Relaxed surfaces of ScIrSb (F-43m)

Miller indices refer to the conventional cell with roughly a = 6.3 Å. A slab's termination, or an adsorbate's site, needn't be the most stable one. Unless it was free, the lattice is the bulk crystal's, which may come from another functional.

A (111) slab with OH added as an adsorbate (HIr6OSb6Sc6), relaxed in RPBE with the first 9 atoms held:
20
Lattice="0 7.8258 0 -6.7773 3.9129 0 0 0 20.4337" pbc="T T F"
Sb -4.518 2.609 6.341
Sb 0 2.609 6.341
Sb -2.259 6.522 6.341
Ir -2.259 1.304 7.122
Ir -4.518 5.217 7.122
Ir 0 5.217 7.122
Sc 0 0 8.045
Sc -2.259 3.913 8.045
Sc -4.518 7.826 8.045
Sb -2.223 1.325 9.902
Sb -4.554 5.238 9.902
Sb 0 5.176 9.901
Ir -2.305 3.94 10.669
Ir 0 7.773 10.669
Ir -4.472 7.853 10.669
Sc -4.518 2.609 11.544
Sc -2.259 6.522 11.544
Sc -0.001 2.609 11.77
O -0.002 2.611 13.674
H -0.012 2.621 14.635

A (111) slab with OH added as an adsorbate (HIr6OSb6Sc6), relaxed in RPBE with the first 9 atoms held:
20
Lattice="0 7.8258 0 -6.7773 3.9129 0 0 0 20.4337" pbc="T T F"
Sb -4.518 2.609 6.341
Sb 0 2.609 6.341
Sb -2.259 6.522 6.341
Ir -2.259 1.304 7.122
Ir -4.518 5.217 7.122
Ir 0 5.217 7.122
Sc 0 0 8.045
Sc -2.259 3.913 8.045
Sc -4.518 7.826 8.045
Sb 0 5.191 9.776
Sb -4.434 5.251 9.991
Sb -2.344 9.164 9.991
Ir 0 0.079 10.568
Ir -2.211 3.948 10.76
Ir -4.567 7.861 10.76
Sc 0 2.68 11.562
Sc -1.832 6.438 11.815
Sc -4.946 10.351 11.815
O 0 6.308 13.115
H 0 5.751 13.913
